Relaxed structures from a DFT study of the reaction Si-N + HBr → Si-Br + H-N of one molecule with one Si-N bond in amorphous Si2N2O

They can include metastable forms, forms that only their symmetry keeps from distorting, and reference structures, such as a clean host or a free molecule. Many lattices were held, and may come from another functional. Learned potentials proposed many of the starting structures, and made any amorphous part.

A cell of the film after the reaction (1 Br, 1 H, 44 N, 22 O and 44 Si atoms), relaxed in r2SCAN+rVV10:
112
Lattice="10.8818 0.0427 0.0285 0.0427 10.5321 -0.1121 0.0285 -0.1121 10.9284" pbc="T T T"
Si 2.905 0.161 0.078
Si 0.759 2.421 0.294
N 9.253 5.289 0.268
Br 4.637 2.654 0.58
Si 9.002 3.569 0.586
Si 7.239 0.041 0.656
H 6.678 3.734 0.657
Si 2.227 5.102 0.652
Si 5.162 6.149 0.748
N 6.85 6.46 1.304
N 4.726 7.734 1.323
N 3.801 5.268 1.391
O 7.34 1.383 1.527
Si 8.558 6.315 1.534
N 9.384 7.902 1.493
O 6.849 9.394 1.509
N 3.493 10.487 1.544
N 1.877 7.974 1.6
Si 3.427 8.74 1.812
N 0.851 2.493 1.918
O 1.202 5.446 1.879
Si 6.282 7.955 1.964
N 8.967 3.079 2.284
Si 1.418 6.805 2.744
Si 7.751 2.004 2.968
Si 10.576 2.915 3.019
Si 10.034 8.45 3.049
O 0.079 9.736 2.967
Si 3.754 5.289 3.128
O 8.779 5.782 3.093
Si 3.384 0.25 3.369
N 3.68 9.114 3.5
N 6.584 7.983 3.624
N 5.33 5.421 3.742
N 2.789 6.592 3.721
N 10.909 7.136 3.732
N 2.919 4.003 3.826
N 7.239 0.51 3.95
O 1.943 0.718 3.904
N 6.734 2.893 4.05
O 10.322 1.643 4.099
N 10.874 4.284 4.095
Si 0.421 0.31 4.23
Si 9.966 5.74 4.245
O 8.939 8.883 4.153
Si 7.413 9.373 4.236
N 4.364 1.348 4.308
Si 3.402 7.889 4.609
Si 6.047 1.458 4.742
Si 6.022 6.73 4.686
Si 6.048 4.271 4.799
Si 3.535 2.797 4.862
Si 1.502 4.262 4.883
N 6.901 5.54 5.609
N 4.766 7.413 5.563
N 2.046 2.864 5.712
O 6.846 9.306 5.739
N 4.863 3.47 5.846
N 0.428 10.31 5.787
O 1.275 5.49 5.999
N 9.53 5.859 6.006
N 2.63 8.437 6.009
O 9.13 1.253 6.548
O 8.001 3.492 6.54
N 6.314 1.315 6.621
Si 8.13 5.123 6.713
Si 1.253 9.066 6.688
Si 0.075 6.165 6.91
Si 4.08 8.177 6.894
Si 6.369 10.091 7.039
Si 10.589 0.851 7.132
O 0.301 7.779 7.069
Si 7.907 2.054 7.221
Si 5.034 2.543 7.276
Si 2.075 2.711 7.369
N 4.731 9.717 7.358
N 3.526 1.754 7.583
O 0.624 2.043 7.691
O 6.566 7.169 7.889
O 2.216 4.157 8.11
N 7.617 9.659 8.145
N 1.932 9.889 8.092
Si 3.456 0.145 8.238
O 3.965 7.271 8.26
N 8.027 5.097 8.515
N 10.237 0.032 8.596
N 5.834 3.153 8.648
N 10.772 5.538 8.583
N 7.942 1.699 8.88
Si 7.429 8.168 8.913
Si 5.354 7.058 9.043
Si 8.646 0.149 9.15
Si 1.361 4.897 9.3
Si 6.644 4.506 9.379
Si 0.765 10.129 9.395
Si 9.288 5.797 9.51
N 8.797 7.465 9.681
O 3.91 0.391 9.763
Si 6.508 2.047 9.905
O 6.079 8.264 9.907
N 5.474 5.637 9.977
N 2.021 6.191 10.291
N 0.331 8.667 10.275
O 6.339 0.483 10.378
O 2.888 8.913 10.525
N 1.398 0.769 10.589
N 1.536 3.769 10.598
O 10.071 2.543 10.675
N 8.745 10.018 10.654
N 7.322 3.451 10.771
Si 1.707 7.799 10.821
Si 9.598 8.516 10.838

A cell of the film with the gas or its products, at a minimum along the reaction's path (1 Br, 1 H, 44 N, 22 O and 44 Si atoms), relaxed in r2SCAN+rVV10:
112
Lattice="10.8818 0.0427 0.0285 0.0427 10.5321 -0.1121 0.0285 -0.1121 10.9284" pbc="T T T"
Si 1.688 7.854 -0.069
Si 9.577 8.576 -0.06
Si 2.86 0.102 0.14
N 9.236 5.258 0.317
Si 0.724 2.381 0.354
Si 8.91 3.542 0.65
Si 7.282 0.044 0.669
Si 2.246 5.043 0.694
Si 5.182 6.117 0.796
H 5.878 3.207 0.913
N 6.857 6.455 1.342
Br 4.727 2.452 1.443
N 3.832 5.202 1.416
N 4.721 7.698 1.372
N 9.384 7.878 1.533
O 6.803 9.401 1.487
O 7.57 1.308 1.59
Si 8.559 6.285 1.58
N 1.884 7.924 1.638
N 3.454 10.439 1.605
O 1.231 5.392 1.926
Si 3.425 8.692 1.874
N 0.876 2.455 1.975
Si 6.287 7.953 1.984
N 8.98 3.112 2.372
Si 1.437 6.755 2.786
Si 7.816 1.976 3.044
O 0.098 9.699 2.991
Si 10.591 2.901 3.06
O 8.789 5.778 3.15
Si 10.051 8.414 3.085
Si 3.78 5.232 3.166
Si 3.383 0.199 3.442
N 6.597 7.964 3.646
N 3.679 9.067 3.556
N 0.05 7.059 3.742
N 5.356 5.376 3.785
N 2.818 6.544 3.752
O 1.95 0.706 3.942
N 2.945 3.962 3.895
N 7.246 0.466 3.99
O 10.325 1.603 4.121
N 6.763 2.843 4.123
N 10.9 4.257 4.152
O 8.962 8.851 4.198
Si 0.434 0.275 4.251
Si 9.981 5.711 4.295
Si 7.433 9.337 4.277
N 4.367 1.28 4.407
Si 6.052 6.693 4.715
Si 3.427 7.831 4.66
Si 6.058 1.408 4.783
Si 3.556 2.753 4.936
Si 1.525 4.226 4.944
Si 6.072 4.231 4.852
N 6.928 5.503 5.65
N 4.803 7.38 5.606
N 2.063 2.823 5.773
O 6.858 9.261 5.78
N 0.49 10.254 5.804
N 4.891 3.431 5.914
O 1.3 5.455 6.059
N 9.55 5.836 6.058
N 2.664 8.382 6.06
O 9.205 1.173 6.481
O 8.067 3.456 6.564
N 6.36 1.273 6.662
Si 1.295 9.022 6.735
Si 8.15 5.093 6.767
Si 4.111 8.139 6.944
Si 0.095 6.129 6.966
Si 10.645 0.789 7.136
Si 7.998 1.984 7.147
O 0.338 7.741 7.126
Si 6.383 10.049 7.078
Si 5.075 2.498 7.342
Si 2.101 2.662 7.427
N 4.757 9.68 7.443
N 3.561 1.715 7.643
O 0.651 1.979 7.742
O 6.568 7.123 7.934
N 1.98 9.851 8.143
O 2.23 4.109 8.164
N 7.614 9.609 8.187
Si 3.495 0.123 8.335
O 3.973 7.225 8.301
N 10.332 10.45 8.457
N 8.026 5.058 8.561
N 10.781 5.493 8.634
N 5.87 3.076 8.743
N 8.136 1.628 8.795
Si 7.428 8.116 8.961
Si 8.716 0.047 9.124
Si 5.358 7.004 9.086
Si 1.366 4.844 9.35
Si 0.787 10.063 9.425
Si 6.674 4.456 9.501
Si 9.288 5.744 9.558
N 8.802 7.419 9.715
Si 6.834 2.059 9.79
O 3.896 0.437 9.88
O 6.073 8.227 9.944
N 5.474 5.593 10.028
N 2.036 6.134 10.337
N 0.34 8.605 10.307
O 6.383 0.651 10.451
O 2.885 8.873 10.549
N 1.358 0.712 10.645
N 1.552 3.706 10.644
N 8.752 9.963 10.638
O 10.037 2.517 10.774
N 7.318 3.388 10.791

A cell of the film with the gas or its products, at a minimum along the reaction's path (1 Br, 1 H, 44 N, 22 O and 44 Si atoms), relaxed in r2SCAN+rVV10:
112
Lattice="10.8818 0.0427 0.0285 0.0427 10.5321 -0.1121 0.0285 -0.1121 10.9284" pbc="T T T"
Si 2.87 0.112 0.12
Si 0.7 2.379 0.33
N 9.276 5.269 0.291
Si 7.457 10.469 0.519
Si 8.921 3.562 0.597
Si 2.259 5.019 0.697
Si 5.184 6.053 0.782
N 6.856 6.416 1.322
N 3.856 5.106 1.425
N 4.702 7.648 1.352
O 6.792 9.358 1.442
Si 8.565 6.276 1.549
N 9.396 7.869 1.469
O 8.154 0.95 1.602
N 1.892 7.941 1.611
N 3.489 10.47 1.575
Br 5.408 2.457 1.676
Si 3.439 8.707 1.843
O 1.249 5.402 1.923
Si 6.274 7.915 1.936
N 0.767 2.485 1.951
N 8.842 3.166 2.327
Si 7.633 1.943 2.786
Si 1.433 6.781 2.767
O 0.131 9.699 2.95
Si 10.466 2.896 3.034
Si 10.042 8.444 3.018
O 8.766 5.822 3.139
Si 3.765 5.234 3.178
Si 3.375 0.239 3.407
H 5.954 3.112 3.4
N 3.676 9.102 3.529
N 6.576 7.972 3.6
N 2.821 6.573 3.728
N 10.912 7.13 3.738
N 7.11 0.542 3.888
O 1.933 0.75 3.876
N 2.916 3.969 3.905
N 5.323 5.385 3.851
O 10.285 1.599 4.095
N 10.835 4.255 4.123
O 8.917 8.961 4.065
Si 0.424 0.298 4.199
N 6.64 2.934 4.197
Si 7.376 9.397 4.16
Si 9.963 5.736 4.271
N 4.317 1.309 4.449
Si 3.424 7.867 4.636
Si 6.045 6.744 4.705
Si 5.995 1.405 4.824
Si 1.462 4.208 4.913
Si 3.502 2.772 4.97
Si 5.985 4.33 5.037
N 4.801 7.434 5.59
N 6.909 5.587 5.703
O 6.819 9.35 5.672
N 1.994 2.813 5.765
N 0.493 10.28 5.764
N 4.799 3.492 6.008
O 1.28 5.454 6.015
N 9.544 5.846 6.043
N 2.652 8.393 6.041
O 9.194 1.213 6.45
O 7.983 3.471 6.516
N 6.327 1.294 6.644
Si 1.281 9.04 6.707
Si 8.152 5.112 6.764
Si 0.097 6.134 6.944
Si 4.091 8.151 6.938
Si 6.363 10.049 7.026
Si 10.638 0.811 7.092
Si 7.974 1.999 7.129
O 0.333 7.748 7.094
Si 5.032 2.507 7.391
Si 2.068 2.669 7.421
N 4.746 9.691 7.429
N 3.523 1.716 7.638
O 0.621 1.994 7.75
O 6.562 7.104 7.92
O 2.242 4.115 8.145
N 7.604 9.568 8.091
N 1.984 9.852 8.124
Si 3.487 0.128 8.326
O 3.976 7.232 8.293
N 10.342 10.432 8.392
N 8.038 5.032 8.53
N 10.806 5.482 8.61
N 8.11 1.578 8.753
N 5.861 3.042 8.771
Si 7.441 8.1 8.929
Si 8.712 -0.003 9.021
Si 5.365 6.992 9.076
Si 1.388 4.841 9.342
Si 0.785 10.061 9.391
Si 6.691 4.429 9.493
Si 9.305 5.708 9.521
N 8.824 7.366 9.639
Si 6.867 2.046 9.815
O 3.913 0.464 9.869
O 6.095 8.216 9.926
N 5.479 5.571 10.007
N 0.376 8.573 10.243
N 2.071 6.119 10.336
O 6.468 0.654 10.546
O 2.918 8.879 10.535
N 8.756 9.826 10.476
N 1.353 0.703 10.63
N 1.572 3.691 10.632
O 10.042 2.526 10.716
N 7.416 3.393 10.698
Si 1.751 7.736 10.832
Si 9.645 8.391 10.781

A cell of the film after the reaction (1 Br, 1 H, 44 N, 22 O and 44 Si atoms), relaxed in r2SCAN+rVV10:
112
Lattice="10.8818 0.0427 0.0285 0.0427 10.5321 -0.1121 0.0285 -0.1121 10.9284" pbc="T T T"
Si 2.863 0.128 0.107
Si 0.68 2.389 0.32
N 9.262 5.277 0.279
Si 7.417 10.484 0.515
Si 8.901 3.571 0.588
Si 2.235 5.033 0.679
Si 5.17 6.057 0.763
N 6.844 6.417 1.303
N 4.692 7.65 1.335
N 3.834 5.11 1.396
O 6.781 9.351 1.431
Si 8.554 6.282 1.539
N 9.387 7.875 1.464
O 8.085 1.002 1.574
N 1.885 7.957 1.601
N 3.502 10.49 1.558
Br 5.469 2.619 1.85
Si 3.438 8.72 1.821
N 0.744 2.488 1.942
O 1.232 5.418 1.91
Si 6.263 7.911 1.928
N 8.817 3.183 2.312
Si 7.52 2.007 2.736
Si 1.425 6.796 2.756
O 0.117 9.717 2.942
Si 10.437 2.902 3.019
Si 10.03 8.459 3.013
Si 3.746 5.231 3.146
O 8.754 5.839 3.132
Si 3.392 0.246 3.392
N 3.687 9.108 3.509
N 6.566 7.954 3.592
N 2.819 6.578 3.708
N 10.907 7.146 3.731
N 7.062 0.513 3.846
N 5.316 5.377 3.798
O 1.947 0.749 3.871
N 2.892 3.974 3.881
O 10.29 1.619 4.106
N 10.809 4.266 4.114
O 8.9 8.962 4.057
Si 7.353 9.392 4.148
Si 0.426 0.313 4.189
N 6.895 2.891 4.347
Si 9.952 5.757 4.262
N 4.338 1.331 4.429
Si 3.428 7.87 4.614
Si 6.04 6.719 4.691
Si 6.018 1.393 4.825
Si 3.492 2.776 4.938
H 7.771 2.943 4.888
Si 1.442 4.212 4.896
Si 5.97 4.295 4.933
N 4.795 7.414 5.576
N 1.989 2.822 5.747
N 6.897 5.527 5.666
O 6.815 9.339 5.671
N 0.487 10.285 5.752
N 4.812 3.47 5.947
O 1.26 5.458 6
N 9.522 5.878 6.034
N 2.653 8.405 6.016
O 9.157 1.175 6.462
O 8.11 3.467 6.588
N 6.33 1.289 6.657
Si 1.282 9.046 6.69
Si 8.142 5.128 6.764
Si 0.082 6.146 6.932
Si 4.087 8.149 6.917
Si 6.36 10.043 7.022
Si 10.622 0.803 7.083
O 0.337 7.756 7.085
Si 7.975 1.988 7.179
Si 5.03 2.506 7.358
Si 2.055 2.672 7.402
N 4.739 9.69 7.414
N 3.517 1.723 7.614
O 0.604 1.996 7.724
O 6.547 7.111 7.898
O 2.222 4.116 8.132
N 7.597 9.57 8.092
N 1.977 9.858 8.11
Si 3.479 0.134 8.306
O 3.959 7.233 8.274
N 10.331 10.436 8.391
N 8.013 5.061 8.529
N 10.786 5.49 8.595
N 5.859 3.049 8.74
N 8.099 1.57 8.793
Si 7.427 8.099 8.92
Si 8.705 -0.009 9.032
Si 5.347 6.994 9.057
Si 1.367 4.849 9.326
Si 0.779 10.069 9.383
Si 6.674 4.438 9.48
Si 9.29 5.722 9.515
N 8.813 7.381 9.634
O 3.898 0.478 9.848
Si 6.834 2.052 9.824
O 6.077 8.215 9.91
N 5.457 5.575 9.989
N 0.361 8.589 10.241
N 2.048 6.132 10.32
O 2.906 8.892 10.529
N 8.731 9.84 10.486
N 1.344 0.716 10.618
O 6.402 0.677 10.567
N 1.548 3.704 10.62
O 10.023 2.538 10.704
N 7.386 3.406 10.693
Si 1.736 7.75 10.824
Si 9.628 8.406 10.781

A cell of the film with the gas or its products, at a minimum along the reaction's path (1 Br, 1 H, 44 N, 22 O and 44 Si atoms), relaxed in r2SCAN+rVV10:
112
Lattice="10.8818 0.0427 0.0285 0.0427 10.5321 -0.1121 0.0285 -0.1121 10.9284" pbc="T T T"
Si 9.574 8.616 -0.065
Si 2.852 0.121 0.123
Si 0.73 2.412 0.341
N 9.26 5.297 0.3
Si 8.912 3.574 0.608
Si 7.274 0.082 0.652
Si 2.24 5.075 0.681
Si 5.204 6.124 0.785
H 4.966 1.312 1.274
Br 4.568 2.685 1.253
N 6.871 6.48 1.331
N 3.841 5.208 1.409
N 4.727 7.702 1.365
N 9.383 7.913 1.527
O 6.798 9.427 1.461
O 7.416 1.366 1.582
Si 8.572 6.31 1.563
N 1.889 7.959 1.625
N 3.495 10.449 1.577
O 1.238 5.428 1.919
Si 3.44 8.703 1.866
N 0.879 2.489 1.96
Si 6.296 7.976 1.969
N 8.983 3.103 2.333
Si 1.436 6.793 2.776
Si 7.789 2.022 3.013
Si 10.588 2.919 3.042
O 0.1 9.727 2.981
O 8.796 5.794 3.13
Si 10.05 8.446 3.078
Si 3.779 5.276 3.166
Si 3.394 0.232 3.416
N 3.691 9.102 3.543
N 6.603 8 3.633
N 2.822 6.59 3.738
N 0.049 7.089 3.729
N 5.355 5.416 3.774
O 1.958 0.729 3.91
N 2.944 4.003 3.885
N 7.256 0.504 3.981
O 10.341 1.634 4.115
N 6.752 2.884 4.101
N 10.895 4.28 4.134
Si 0.443 0.304 4.238
O 8.965 8.883 4.194
Si 9.983 5.736 4.28
Si 7.438 9.374 4.269
N 4.378 1.324 4.363
Si 6.058 6.731 4.704
Si 3.434 7.871 4.651
Si 6.064 1.444 4.773
Si 6.07 4.268 4.84
Si 3.559 2.788 4.915
Si 1.519 4.248 4.928
N 6.931 5.538 5.635
N 4.808 7.416 5.596
N 2.065 2.844 5.754
O 6.86 9.296 5.77
N 0.496 10.289 5.792
N 4.891 3.462 5.898
O 1.3 5.481 6.038
N 9.554 5.866 6.04
N 2.67 8.418 6.05
O 9.205 1.211 6.471
O 8.062 3.489 6.549
N 6.358 1.306 6.646
Si 1.298 9.057 6.722
Si 8.153 5.127 6.754
Si 0.099 6.161 6.947
Si 4.115 8.17 6.937
Si 10.644 0.823 7.122
Si 7.996 2.019 7.141
O 0.342 7.773 7.105
Si 6.386 10.083 7.07
Si 5.079 2.535 7.332
Si 2.104 2.692 7.41
N 4.759 9.712 7.435
N 3.565 1.747 7.629
O 0.654 2.01 7.729
O 6.56 7.155 7.92
O 2.231 4.14 8.146
N 1.979 9.884 8.132
N 7.614 9.636 8.181
Si 3.495 0.155 8.321
O 3.971 7.252 8.291
N 10.33 10.481 8.444
N 8.035 5.108 8.539
N 10.788 5.533 8.618
N 5.877 3.115 8.722
N 8.122 1.651 8.782
Si 7.422 8.143 8.949
Si 8.714 0.083 9.114
Si 5.355 7.027 9.078
Si 1.369 4.876 9.334
Si 0.784 10.093 9.411
Si 6.695 4.482 9.493
Si 9.294 5.786 9.542
N 8.8 7.461 9.708
Si 6.828 2.106 9.796
O 3.892 0.465 9.869
O 6.068 8.253 9.935
N 5.483 5.617 10.018
N 2.039 6.166 10.327
N 0.337 8.637 10.297
O 6.368 0.676 10.426
O 2.883 8.897 10.525
N 1.355 0.735 10.64
N 1.556 3.739 10.628
N 8.76 10.018 10.642
O 10.053 2.546 10.748
N 7.368 3.429 10.74
Si 1.714 7.773 10.846

A cell of the film after the reaction (1 Br, 1 H, 44 N, 22 O and 44 Si atoms), relaxed in r2SCAN+rVV10:
112
Lattice="10.8818 0.0427 0.0285 0.0427 10.5321 -0.1121 0.0285 -0.1121 10.9284" pbc="T T T"
Si 2.908 0.157 0.081
N 9.328 5.412 0.201
Si 0.725 2.44 0.268
Si 8.992 3.722 0.435
Si 2.231 5.105 0.653
Si 7.454 0.103 0.833
Si 5.182 6.104 0.755
N 6.871 6.445 1.274
N 3.811 5.195 1.379
N 4.726 7.687 1.378
Si 8.584 6.34 1.51
N 9.386 7.937 1.488
O 6.833 9.367 1.456
N 3.53 10.527 1.542
N 1.903 8.007 1.591
Br 5.413 2.841 1.68
Si 3.46 8.755 1.827
N 0.742 2.525 1.889
O 1.213 5.477 1.879
Si 6.304 7.919 1.965
O 7.833 1.063 2.067
N 8.881 3.38 2.145
Si 7.466 2.555 2.615
Si 1.435 6.841 2.74
O 0.05 9.77 2.939
Si 10.459 2.966 2.975
Si 10.012 8.489 3.044
H 6.229 -0.001 3.088
Si 3.743 5.243 3.132
O 8.78 5.885 3.099
Si 3.345 0.287 3.378
N 3.669 9.152 3.508
N 6.598 7.8 3.64
N 2.834 6.607 3.685
N 0.043 7.145 3.702
O 1.889 0.78 3.815
N 5.317 5.282 3.79
N 2.856 4.01 3.856
N 6.515 0.011 4.062
O 10.261 1.69 4.051
N 10.811 4.307 4.082
O 8.89 8.952 4.115
Si 0.378 0.371 4.174
N 6.863 2.751 4.234
Si 9.961 5.797 4.241
N 4.267 1.4 4.357
Si 7.322 9.127 4.397
Si 3.43 7.896 4.595
Si 5.991 6.599 4.706
Si 5.94 1.385 4.806
Si 3.477 2.824 4.911
Si 1.432 4.249 4.884
Si 6.061 4.166 4.878
N 4.783 7.395 5.561
N 1.986 2.866 5.74
N 6.891 5.462 5.651
N 0.487 10.338 5.738
N 4.852 3.423 5.911
O 1.256 5.507 5.971
N 9.521 5.915 5.996
N 2.656 8.433 5.995
O 7.058 9.082 5.975
O 9.152 1.151 6.432
N 6.339 1.252 6.634
O 8.118 3.479 6.582
Si 8.161 5.123 6.728
Si 1.289 9.093 6.656
Si 0.078 6.209 6.889
Si 4.083 8.153 6.896
O 0.321 7.819 7.034
Si 10.605 0.821 7.091
Si 7.976 1.995 7.116
Si 6.39 10.029 7.093
Si 5.042 2.507 7.347
Si 2.048 2.7 7.393
N 4.74 9.695 7.38
N 3.513 1.75 7.616
O 0.598 2.018 7.714
O 6.513 7.195 7.929
O 2.196 4.158 8.104
N 1.976 9.892 8.089
Si 3.491 0.151 8.284
O 3.922 7.243 8.252
N 7.515 9.7 8.331
N 10.313 10.473 8.419
N 8.024 5.181 8.49
N 10.789 5.597 8.562
N 5.872 3.092 8.72
N 8.119 1.648 8.762
Si 7.35 8.167 8.998
Si 8.713 0.096 9.149
Si 5.296 7.026 9.062
Si 1.363 4.92 9.297
Si 6.688 4.514 9.424
Si 0.792 10.111 9.371
Si 9.296 5.882 9.465
N 8.786 7.536 9.675
O 3.966 0.473 9.822
Si 6.883 2.137 9.809
N 5.443 5.602 9.977
O 5.984 8.231 9.963
N 2.046 6.195 10.294
N 0.366 8.65 10.254
O 2.923 8.926 10.504
N 1.399 0.77 10.578
O 10.077 2.61 10.617
N 7.455 3.516 10.625
N 1.568 3.77 10.589
O 6.54 0.831 10.714
N 8.852 10.07 10.685
Si 1.741 7.804 10.816
Si 9.638 8.533 10.84

A cell of the film with the gas or its products, at a minimum along the reaction's path (1 Br, 1 H, 44 N, 22 O and 44 Si atoms), relaxed in r2SCAN+rVV10:
112
Lattice="11.0211 -0.1372 0.0608 -0.1372 10.9211 0.0347 0.0607 0.0347 10.7902" pbc="T T T"
Si 1.73 1.68 0.303
N 10.367 7.32 0.26
N 6.597 2.095 0.464
Si 2.367 8.113 0.464
Si 9.22 6.1 0.772
O 5.875 6.934 0.813
N 3.036 0.7 0.903
Si 5.61 3.49 0.907
N 9.742 4.384 0.956
N 3.129 6.627 1.027
Si 6.305 0.538 1.183
O 9.816 9.795 1.232
O 1.208 2.81 1.328
Si 10.675 8.449 1.497
N 1.37 8.804 1.619
Si 0.042 3.811 1.826
O 7.608 0.058 2.027
N 4.506 2.751 2.058
N 8.279 6.718 2.148
N 6.051 4.699 2.175
O 0.954 5.109 2.244
Si 6.569 6.361 2.178
O 5.152 0.151 2.257
Si 3.894 1.19 2.32
Si 2.412 5.846 2.434
O 0.743 0.639 2.847
N 10.547 7.837 3.055
N 10.252 2.779 3.154
Si 4.801 4.018 3.161
O 3.479 4.91 3.182
Si 1.212 8.359 3.281
O 6.023 7.127 3.536
Si 7.604 0.017 3.67
N 2.029 6.936 3.721
Si 9.264 6.948 3.677
Si 10.591 1.209 3.865
N 3.427 0.84 3.954
O 7.723 3.257 3.985
O 9.428 5.355 3.975
Si 1.777 0.393 4.135
Si 9.239 3.757 4.113
N 9.248 0.134 4.248
N 6.355 1 4.39
N 1.505 9.603 4.379
N 7.274 9.377 4.452
O 5.229 3.523 4.645
Si 6.004 8.255 4.727
Si 4.855 0.194 4.876
Si 6.577 2.627 4.931
N 4.642 9.346 4.939
N 0.727 1.372 5.129
N 9.177 7.817 5.281
Si 8.757 9.539 5.282
Si 1.839 6.39 5.358
O 9.704 3.472 5.623
O 2.604 4.999 5.68
N 0.197 6.224 5.95
Si 1.62 9.23 6.022
N 5.532 7.338 6.227
N 2.5 7.749 6.211
Si 4.129 8.309 6.253
N 4.918 0.634 6.567
N 6.939 2.718 6.599
Si 10.38 4.623 6.586
Si 10.347 7.482 6.551
O 2.35 10.559 6.59
Si 0.839 2.04 6.7
N 0.13 9.148 6.747
O 8.828 10.036 6.848
N 0.647 3.771 7.028
Si 2.352 4.029 6.981
N 2.53 2.293 7.138
N 8.842 5.06 7.367
Si 5.901 1.673 7.512
Si 3.675 10.669 7.546
Si 7.489 3.992 7.657
Si 10.226 10.191 7.713
N 10.826 0.966 7.786
Si 5.892 6.724 7.843
N 4.109 9.079 7.78
N 6.117 5.029 7.898
O 3.372 4.675 8.074
N 10.096 7.162 8.233
O 7.359 7.343 8.228
N 4.88 2.631 8.517
Si 8.642 6.377 8.519
O 6.833 0.865 8.564
Si 3.287 2.032 8.654
Si 4.829 4.304 8.768
N 3.501 0.381 9.023
N 4.602 6.904 9.139
Si 3.467 8.238 9.094
N 7.892 3.265 9.194
Si 10.472 1.646 9.343
N 10.263 9.559 9.327
O 10.393 3.235 9.447
Si -0.032 8.114 9.403
N 1.72 8.1 9.582
Si 7.542 1.712 9.766
O 2.449 2.621 9.89
Br 1.403 5.191 9.871
N 9.031 0.917 10.074
Si 9.148 4.06 10.139
N 8.564 5.687 10.065
N 0.44 0.964 10.441
N 4.973 4.578 10.486
N 3.728 9.03 10.626
Si 10.009 10.64 10.646
Si 3.916 10.696 10.586
H 0.649 6.106 10.678
O 5.575 10.757 10.718
Si 4.671 6.274 10.816

A cell of the film with the gas or its products, at a minimum along the reaction's path (1 Br, 1 H, 44 N, 22 O and 44 Si atoms), relaxed in r2SCAN+rVV10:
112
Lattice="11.0211 -0.1372 0.0608 -0.1372 10.9211 0.0347 0.0607 0.0347 10.7902" pbc="T T T"
N 10.225 7.371 0.202
Si 1.864 1.591 0.295
Br 0.813 4.858 0.279
N 6.568 2.063 0.399
Si 2.347 7.989 0.41
Si 9.012 6.189 0.666
N 3.16 0.606 0.842
O 5.906 6.976 0.771
Si 5.68 3.523 0.881
N 8.913 4.429 0.902
N 3.203 6.577 1.037
Si 6.33 0.517 1.145
O 9.862 9.864 1.187
Si 10.645 8.461 1.432
N 1.36 8.76 1.523
H 9.206 3.772 1.608
O 1.766 2.442 1.686
O 7.634 0.041 1.994
N 4.524 2.876 2.053
Si 0.776 3.615 2.134
N 6.209 4.716 2.117
N 8.25 6.878 2.123
Si 6.584 6.418 2.152
O 5.192 0.273 2.255
Si 3.902 1.284 2.269
Si 2.714 5.886 2.599
O 0.689 0.543 2.862
N 10.421 2.811 3.043
O 1.64 4.655 2.984
N 10.558 7.899 3.016
Si 4.99 4.102 3.161
Si 1.224 8.401 3.211
O 3.993 5.326 3.388
O 6.014 7.194 3.481
Si 7.612 0.012 3.635
Si 9.267 7.014 3.609
N 2.049 7.003 3.701
O 9.479 5.395 3.816
N 3.432 0.904 3.905
Si 10.596 1.186 3.853
O 7.901 3.146 3.904
Si 9.37 3.799 4.003
Si 1.795 0.422 4.108
N 9.237 0.165 4.244
N 1.565 9.629 4.326
N 6.387 0.998 4.358
N 7.277 9.398 4.45
O 5.415 3.55 4.612
Si 5.989 8.293 4.682
Si 4.856 0.239 4.821
Si 6.71 2.597 4.867
N 4.633 9.392 4.886
N 0.742 1.425 5.106
N 9.183 7.851 5.237
Si 1.847 6.423 5.342
Si 8.753 9.571 5.288
O 9.827 3.534 5.512
O 2.629 5.065 5.767
N 0.198 6.27 5.888
Si 1.635 9.278 5.969
N 5.49 7.358 6.143
N 2.486 7.79 6.189
Si 4.112 8.348 6.191
N 4.913 0.662 6.516
N 6.999 2.695 6.54
Si 10.386 4.68 6.541
Si 10.375 7.549 6.478
O 2.354 10.606 6.561
Si 0.842 2.108 6.692
N 0.136 9.224 6.667
O 8.851 10.076 6.854
N 0.623 3.844 7.081
Si 2.323 4.106 7.071
N 2.514 2.361 7.162
N 8.807 5.091 7.247
Si 5.898 1.704 7.452
Si 7.444 4.025 7.548
Si 3.69 10.688 7.509
Si 5.872 6.748 7.741
N 4.082 9.082 7.739
Si 10.271 10.252 7.699
N 10.835 1.049 7.793
N 6.067 5.055 7.779
O 7.338 7.41 8.038
N 10.092 7.224 8.143
O 3.262 4.727 8.25
Si 8.62 6.456 8.348
N 4.877 2.693 8.432
O 6.772 0.85 8.526
Si 3.309 2.063 8.653
Si 4.816 4.357 8.743
N 3.559 0.402 8.996
Si 3.427 8.164 9.009
N 7.738 3.285 9.091
N 4.628 6.895 9.081
Si 10.449 1.788 9.341
N 10.411 9.615 9.308
O 10.228 3.375 9.421
N 1.697 7.805 9.541
Si 10.971 7.935 9.45
Si 7.51 1.711 9.696
O 2.51 2.64 9.937
N 8.492 5.817 9.877
N 9.033 0.954 9.996
Si 8.881 4.148 10.023
N 0.414 1.152 10.498
N 5.057 4.604 10.45
N 3.641 8.976 10.517
Si 3.986 10.613 10.529
Si 10.053 10.714 10.605
O 5.635 10.616 10.734
Si 4.73 6.286 10.774
